Relaxed structures from a DFT study of interstitial H near the interface of amorphous HfO2 on amorphous In3GaZn2O8

They can include metastable forms and reference structures, such as a clean host or a free molecule. Learned potentials proposed many of the starting structures, and made any amorphous part.

A periodic cell (Ga10HHf40In30O160Zn20, charge -1), relaxed in r2SCAN:
261
Lattice="11 0 0 0 11 0 0 0 26.6804" pbc="T T T"
O 4.333 5.704 0.317
In 1.735 9.247 0.296
O 5.07 10.967 0.497
Ga 0.827 4.069 0.746
O 3.49 8.233 0.713
O 10.483 5.36 0.872
In 9.611 1.817 0.957
Zn 5.053 1.843 1.078
O 0.432 7.734 1.111
O 6.977 5.274 1.423
Zn 6.906 7.377 1.426
O 8.858 7.319 1.546
O 7.42 9.634 1.468
In 9.627 9.363 1.811
O 0.54 2.601 1.886
O 0.712 10.17 1.919
O 1.928 5.014 2.011
In 4.848 9.489 1.982
In 1.817 0.946 2.132
In 3.668 6.462 2.112
Zn 7.239 0.362 2.348
In 8.869 5.25 2.317
O 3.543 2.15 2.393
Ga 0.748 6.443 2.425
O 9.243 0.378 2.478
O 6.379 2.215 2.529
Zn 5.937 4.083 2.501
O 9.101 3.182 2.734
O 5.392 7.581 2.747
O 3.137 10.392 2.971
O 2.141 7.311 3.308
Zn 3.015 3.761 3.351
O 4.581 4.99 3.483
O 5.802 10.652 3.562
O 10.519 5.852 3.659
Zn 4.319 0.884 3.78
In 1.573 9.214 3.792
O 10.289 9.044 3.895
Zn 7.752 2.399 3.958
In 10.949 3.428 3.962
O 0.713 1.288 4.199
O 7.876 5.607 4.209
In 9.988 0.099 4.53
In 5.769 6.564 4.664
In 9.253 7.351 4.699
O 8.034 0.664 4.944
O 1.842 3.804 4.891
O 7.283 8.056 4.931
O 3.555 1.409 5.419
In 6.67 9.919 5.367
O 7.036 3.072 5.651
O 9.767 3.666 5.653
Ga 8.061 4.642 5.831
O 3.88 6.877 5.755
O 1.898 9.152 5.856
In 1.576 1.47 6.166
In 2.611 5.244 6.228
O 6.294 5.454 6.35
O 4.764 9.717 6.392
O 10.77 0.137 6.518
O 9.891 8.026 6.563
Ga 3.43 8.426 6.617
Ga 4.258 0.452 6.826
Zn 5.471 3.566 6.829
In 7.647 1.441 6.943
Zn 0.328 9.247 6.974
O 7.51 10.369 7.241
O 5.579 1.564 7.425
O 8.78 5.389 7.417
O 0.982 5.594 7.43
O 3.785 4.151 7.508
In 10.527 4.047 7.667
O 2.731 0.463 7.833
Ga 9.109 7.136 7.922
O 0.849 2.377 7.952
O 9.062 2.349 8.116
Zn 6.473 6.034 8.139
O 2.998 8.117 8.448
In 10.358 0.632 8.551
O 6.361 4.056 8.784
O 7.52 7.608 8.77
O 0.546 9.786 8.891
Zn 1.357 6.695 8.968
In 7.047 9.731 9.132
O 10.352 7.049 9.279
Zn 5.4 1.306 9.405
Zn 2.141 2.093 9.367
In 2.655 10.024 9.402
In 4.365 4.45 9.529
O 4.902 10.383 9.645
O 7.261 1.155 9.75
In 8.009 3.346 9.779
O 10.025 4.286 9.808
O 5.348 6.395 9.755
O 9.1 10.045 9.768
O 4.01 2.46 9.932
O 2.685 5.646 10.146
Ga 10.529 8.803 10.271
O 10.445 1.246 10.522
In 3.732 7.426 10.497
O 1.262 7.869 10.711
O 2.325 0.545 10.752
Ga 9.779 5.947 10.796
In 6.984 7.097 11.036
O 1.655 3.029 11.212
O 7.993 5.29 11.202
O 6.619 9.139 11.191
In 8.553 0.57 11.261
O 9.16 7.698 11.362
In 10.61 3.088 11.582
O 3.46 9.122 11.626
Ga 5.084 10.125 11.606
Zn 0.763 0.411 11.816
O 8.507 2.704 11.797
In 3.56 1.961 11.971
In 2.063 4.899 12.032
O 4.041 4.091 12.125
O 10.887 9.704 12.119
O 10.883 5.283 12.181
O 5.406 0.896 12.282
O 5.315 6.816 12.492
In 1.46 8.335 12.728
Zn 8.094 4.256 12.925
In 9.16 8.813 13.129
O 8.141 10.753 13.101
O 10.835 1.525 13.168
Ga 5.011 5.158 13.219
O 2.29 6.492 13.436
O 2.576 1.001 13.615
O 5.183 9.847 13.672
O 6.422 4.151 13.795
O 1.261 3.97 13.948
O 10.733 7.597 13.924
Zn 5.834 8.023 13.959
O 7.708 7.731 14.078
Hf 6.329 0.424 14.227
O 9.305 4.597 14.403
Hf 0.076 5.694 14.371
Zn 3.392 10.378 14.385
H 0.55 10.19 14.489
Zn 9.644 0.827 14.565
Hf 1.193 2.166 14.644
O 2.247 8.798 14.699
O 4.334 5.315 14.98
O 5.215 1.957 15.095
Hf 3.123 6.959 15.343
O 0.268 10.642 15.294
O 8.024 0.459 15.447
Zn 8.31 6.743 15.56
O 10.454 2.342 15.694
O 4.879 7.973 15.675
Hf 5.831 3.932 15.757
O 1.528 5.87 15.943
O 5.748 10.744 16.146
O 2.444 2.413 16.224
O 10.032 5.989 16.249
O 3.007 10.795 16.312
O 7.519 2.853 16.372
Hf 9.309 3.883 16.401
O 6.949 5.494 16.368
Hf 4.327 1.235 16.84
Hf 1.421 9.623 16.805
O 7.652 7.964 17.053
Hf 5.81 8.935 17.186
O 4.649 3.419 17.329
O 2.492 7.895 17.305
Hf 7.807 0.97 17.355
O 10.796 8.284 17.436
O 0.142 4.108 17.594
Hf 0.615 6.399 17.703
O 9.501 10.714 17.681
Hf 2.035 3.329 17.924
O 8.657 4.678 18.176
O 5.942 1.294 18.296
O 9.242 2.1 18.28
Hf 7.105 6.034 18.337
O 5.316 7.401 18.433
Hf 9.029 8.84 18.357
O 4.494 9.91 18.518
O 7.225 10.061 18.505
O 1.292 10.643 18.512
O 3.364 1.887 18.678
O 2.186 5.19 18.737
O 0.9 2.128 19.119
Hf 10.482 0.577 19.269
O 5.993 4.823 19.31
Hf 5.248 3.016 19.441
Hf 10.053 3.689 19.443
Hf 3.644 8.161 19.422
O 10.682 5.867 19.521
O 8.362 7.204 19.494
O 1.509 7.725 19.764
O 10.006 9.506 20.021
Hf 5.901 10.71 20.031
Hf 2.508 0.688 20.113
O 6.839 2.444 20.489
O 4.525 1.043 20.725
O 9.825 1.954 20.725
O 8.692 4.513 20.697
Hf 1.54 5.782 20.665
O 3.646 6.569 20.665
O 2.73 9.724 20.752
O 5.088 9.036 20.904
O 0.643 0.191 21.026
O 0.488 3.995 21.041
O 4.293 3.695 21.129
Hf 9.3 6.344 21.162
Hf 0.713 9.08 21.21
O 7.334 10.648 21.374
O 2.302 1.938 21.723
O 0.111 6.978 21.886
Hf 7.512 3.475 21.998
Hf 0.315 2.147 22.118
O 8.037 7.609 22.09
Hf 4.414 5.493 22.234
O 6.424 5.188 22.378
O 2.271 5.636 22.543
Hf 3.918 9.13 22.616
Hf 4.161 2.151 22.659
Hf 8.225 9.525 22.662
O 1.978 8.559 22.825
O 10.241 9.385 22.799
O 4.187 0.034 23.109
O 8.866 5.346 23.06
O 6.202 2.348 23.229
O 8.926 2.601 23.267
O 4.832 7.357 23.262
O 4.045 4.044 23.617
O 0.607 0.671 23.734
O 0.459 3.254 23.819
Hf 7.264 6.581 23.811
Hf 1.359 6.865 23.846
O 7.288 8.647 24.249
O 8.634 10.917 24.23
O 3.233 1.846 24.561
Hf 9.737 4.195 24.553
Hf 7.534 1.684 24.674
Hf 10.516 10.231 24.71
O 3.783 9.18 24.838
O 6.14 0.176 24.903
O 10.939 5.896 24.893
O 5.763 5.769 24.993
O 2.816 6.288 25.038
O 0.6 8.488 25.242
Hf 4.126 0.109 25.266
Hf 1.184 1.862 25.302
O 8.032 3.506 25.461
O 8.421 6.247 25.466
Hf 3.861 4.276 25.594
Hf 4.497 7.359 25.607
Hf 7.281 9.883 26.084
O 10.841 0.536 26.211
O 10.59 3.087 26.173
O 9.289 9.133 26.2
O 5.295 3.1 26.326
O 2.157 3.509 26.275
Zn 6.744 4.647 26.312
Hf 10.038 7.101 26.353
O 2.38 0.285 26.464
O 6.073 8.249 26.527
O 7.936 0.948 26.611

A periodic cell (Ga10HHf40In30O160Zn20, charge +1), relaxed in HSE06:
261
Lattice="11 0 0 0 11 0 0 0 26.6804" pbc="T T T"
O 4.341 5.781 0.332
In 1.717 9.244 0.277
O 5.048 0.029 0.54
O 3.478 8.287 0.722
Ga 0.825 4.079 0.759
O 10.502 5.394 0.919
In 9.636 1.825 0.961
Zn 5.059 1.889 1.117
O 0.409 7.782 1.124
O 7.027 5.311 1.427
Zn 6.9 7.397 1.425
O 7.426 9.672 1.471
O 8.855 7.358 1.568
In 9.605 9.401 1.796
In 1.891 0.945 1.946
O 0.593 2.592 1.915
O 0.691 10.214 1.903
O 1.936 5.067 1.971
In 4.844 9.522 1.969
In 3.656 6.529 2.111
Zn 7.206 0.414 2.299
In 8.892 5.273 2.35
O 3.552 2.155 2.438
Zn 5.935 4.137 2.446
Ga 0.73 6.46 2.409
O 9.226 0.415 2.485
O 6.439 2.288 2.516
O 9.166 3.213 2.773
O 5.376 7.63 2.76
O 3.103 10.41 2.927
Zn 3.018 3.821 3.274
O 2.114 7.361 3.274
O 4.599 5.04 3.446
O 5.76 10.709 3.554
O 10.487 5.973 3.659
In 1.518 9.253 3.696
Zn 4.203 0.849 3.845
O 10.243 9.103 3.886
Zn 7.762 2.438 3.967
In 10.993 3.359 3.999
O 7.887 5.633 4.237
O 0.645 1.286 4.305
In 9.925 0.123 4.519
In 5.752 6.585 4.659
In 9.216 7.393 4.662
O 1.839 3.986 4.76
O 7.993 0.678 4.947
O 7.26 8.099 4.881
In 6.615 9.94 5.325
O 3.448 1.321 5.502
O 9.791 3.677 5.641
O 7.057 3.096 5.678
O 3.813 6.906 5.674
O 1.826 9.3 5.746
Ga 8.08 4.656 5.844
In 1.507 1.124 6.245
In 2.586 5.262 6.208
O 6.302 5.511 6.343
O 4.72 9.71 6.325
O 10.63 0.025 6.526
O 9.883 7.914 6.544
Ga 3.332 8.468 6.508
Zn 5.492 3.594 6.847
Ga 4.236 0.407 6.9
In 7.605 1.428 6.946
Zn 0.291 9.166 6.966
O 7.417 10.365 7.211
O 5.546 1.571 7.397
O 3.817 4.244 7.476
O 8.792 5.301 7.451
O 1.008 5.499 7.481
In 10.559 3.964 7.652
O 2.72 0.291 7.912
O 0.829 2.239 7.922
Ga 9.132 7.035 7.927
O 9.058 2.301 8.074
Zn 6.378 6.046 8.156
O 2.814 8.103 8.245
In 10.289 0.575 8.558
O 7.529 7.553 8.743
O 6.327 4.075 8.796
O 0.459 9.764 8.86
Zn 1.46 6.719 8.957
In 7.013 9.655 9.087
Zn 2.141 1.911 9.332
O 10.384 7.007 9.277
Zn 5.398 1.313 9.403
In 4.306 4.455 9.507
In 2.603 9.78 9.507
O 4.998 10.379 9.588
O 7.263 1.251 9.733
In 8.002 3.349 9.74
O 9.02 10.033 9.744
O 10.019 4.229 9.781
O 5.285 6.402 9.817
O 3.972 2.456 9.892
O 2.672 5.653 10.224
Ga 10.481 8.79 10.241
O 10.404 1.184 10.518
O 2.319 0.437 10.737
O 1.285 8.012 10.671
Ga 9.79 5.899 10.765
In 7.009 7.051 10.981
In 3.808 7.169 11.092
In 8.493 0.57 11.239
O 1.63 2.945 11.204
O 8.007 5.263 11.175
O 6.635 9.069 11.174
O 9.162 7.664 11.326
In 10.588 3.027 11.537
O 3.541 9.117 11.526
Ga 5.135 10.113 11.543
Zn 0.745 0.382 11.81
O 8.506 2.695 11.765
In 3.542 1.904 11.925
O 4.022 4.041 12.127
In 2.027 4.789 12.057
O 10.815 9.688 12.116
O 5.393 0.869 12.241
O 10.875 5.234 12.153
O 5.401 6.728 12.54
In 1.333 8.28 12.72
Zn 8.033 4.197 12.906
In 9.108 8.798 13.08
O 8.096 10.736 13.061
O 10.839 1.515 13.161
O 2.593 6.577 13.155
Ga 4.971 5.073 13.268
O 2.573 0.997 13.59
O 5.183 9.836 13.656
O 6.39 4.088 13.824
O 10.692 7.506 13.844
O 1.255 3.986 13.946
Zn 5.859 8.032 13.979
O 7.723 7.742 14.103
Hf 6.318 0.411 14.227
O 9.232 4.521 14.404
Hf 10.947 5.609 14.351
Zn 3.373 10.356 14.352
H 0.583 10.182 14.514
Zn 9.659 0.827 14.578
Hf 1.198 2.157 14.63
O 2.206 8.776 14.602
O 4.298 5.29 14.998
O 5.193 1.923 15.113
Hf 3.114 6.982 15.285
O 0.281 10.638 15.305
O 8.02 0.468 15.421
Zn 8.26 6.733 15.595
O 10.469 2.348 15.674
O 4.861 7.965 15.67
Hf 5.805 3.902 15.796
O 1.464 5.927 15.794
O 2.425 2.364 16.227
O 9.985 5.942 16.226
O 5.773 10.729 16.158
O 3.016 10.733 16.291
O 7.484 2.828 16.401
Hf 9.278 3.837 16.432
O 6.915 5.471 16.392
Hf 1.405 9.609 16.828
Hf 4.311 1.192 16.852
O 7.636 7.946 17.079
O 2.439 7.856 17.222
Hf 5.796 8.921 17.201
Hf 7.791 0.94 17.347
O 4.607 3.383 17.342
O 10.775 8.256 17.435
O 0.15 4.11 17.571
Hf 0.61 6.365 17.633
O 9.479 10.703 17.694
Hf 2.043 3.309 17.919
O 9.252 2.105 18.242
O 8.659 4.677 18.186
O 5.934 1.272 18.313
Hf 7.091 6.021 18.358
Hf 9.024 8.826 18.376
O 5.313 7.395 18.451
O 4.488 9.897 18.528
O 7.21 10.042 18.512
O 1.283 10.64 18.519
O 3.356 1.862 18.685
O 2.17 5.194 18.691
O 0.899 2.134 19.119
Hf 10.479 0.583 19.263
O 5.986 4.789 19.299
Hf 10.061 3.698 19.439
Hf 5.238 2.989 19.461
O 10.698 5.888 19.504
O 8.35 7.198 19.511
Hf 3.682 8.161 19.489
O 1.563 7.752 19.791
O 10.017 9.505 20.021
Hf 5.893 10.71 20.035
Hf 2.497 0.696 20.134
O 6.831 2.432 20.507
Hf 1.548 5.8 20.64
O 4.517 1.043 20.739
O 9.828 1.969 20.707
O 8.704 4.517 20.708
O 3.658 6.523 20.663
O 2.728 9.751 20.795
O 5.065 9.028 20.922
O 0.63 0.209 21.025
O 0.49 4.008 21.03
O 4.316 3.69 21.165
Hf 9.31 6.349 21.155
Hf 0.716 9.091 21.217
O 7.32 10.624 21.376
O 2.3 1.948 21.74
O 0.121 6.993 21.876
Hf 7.498 3.488 21.996
Hf 0.311 2.168 22.103
O 8.055 7.612 22.107
Hf 4.404 5.494 22.265
O 6.422 5.21 22.394
O 2.262 5.645 22.539
Hf 3.9 9.161 22.645
Hf 4.162 2.16 22.678
Hf 8.221 9.526 22.671
O 1.969 8.572 22.846
O 10.236 9.402 22.81
O 4.213 0.056 23.14
O 8.872 5.36 23.067
O 6.205 2.364 23.255
O 8.909 2.623 23.274
O 4.797 7.383 23.279
O 0.597 0.693 23.73
O 4.04 4.049 23.654
O 0.433 3.267 23.828
Hf 7.279 6.587 23.809
Hf 1.356 6.869 23.836
O 8.626 10.917 24.246
O 7.293 8.648 24.267
O 3.214 1.838 24.582
Hf 9.719 4.226 24.563
Hf 7.547 1.702 24.675
Hf 10.52 10.255 24.702
O 6.144 0.202 24.948
O 10.943 5.918 24.916
O 3.76 9.217 24.859
O 5.765 5.813 25.003
O 2.819 6.312 25.048
Hf 4.135 0.135 25.289
Hf 1.171 1.91 25.272
O 0.596 8.513 25.251
O 8.032 3.513 25.474
O 8.434 6.238 25.475
Hf 3.844 4.342 25.622
Hf 4.5 7.399 25.602
Hf 7.304 9.9 26.081
O 10.853 0.577 26.202
O 10.589 3.126 26.211
O 9.304 9.157 26.219
O 2.157 3.52 26.29
Zn 6.756 4.684 26.309
O 5.263 3.195 26.415
Hf 10.035 7.118 26.371
O 2.38 0.299 26.517
O 7.961 0.969 26.626
O 6.054 8.308 26.555
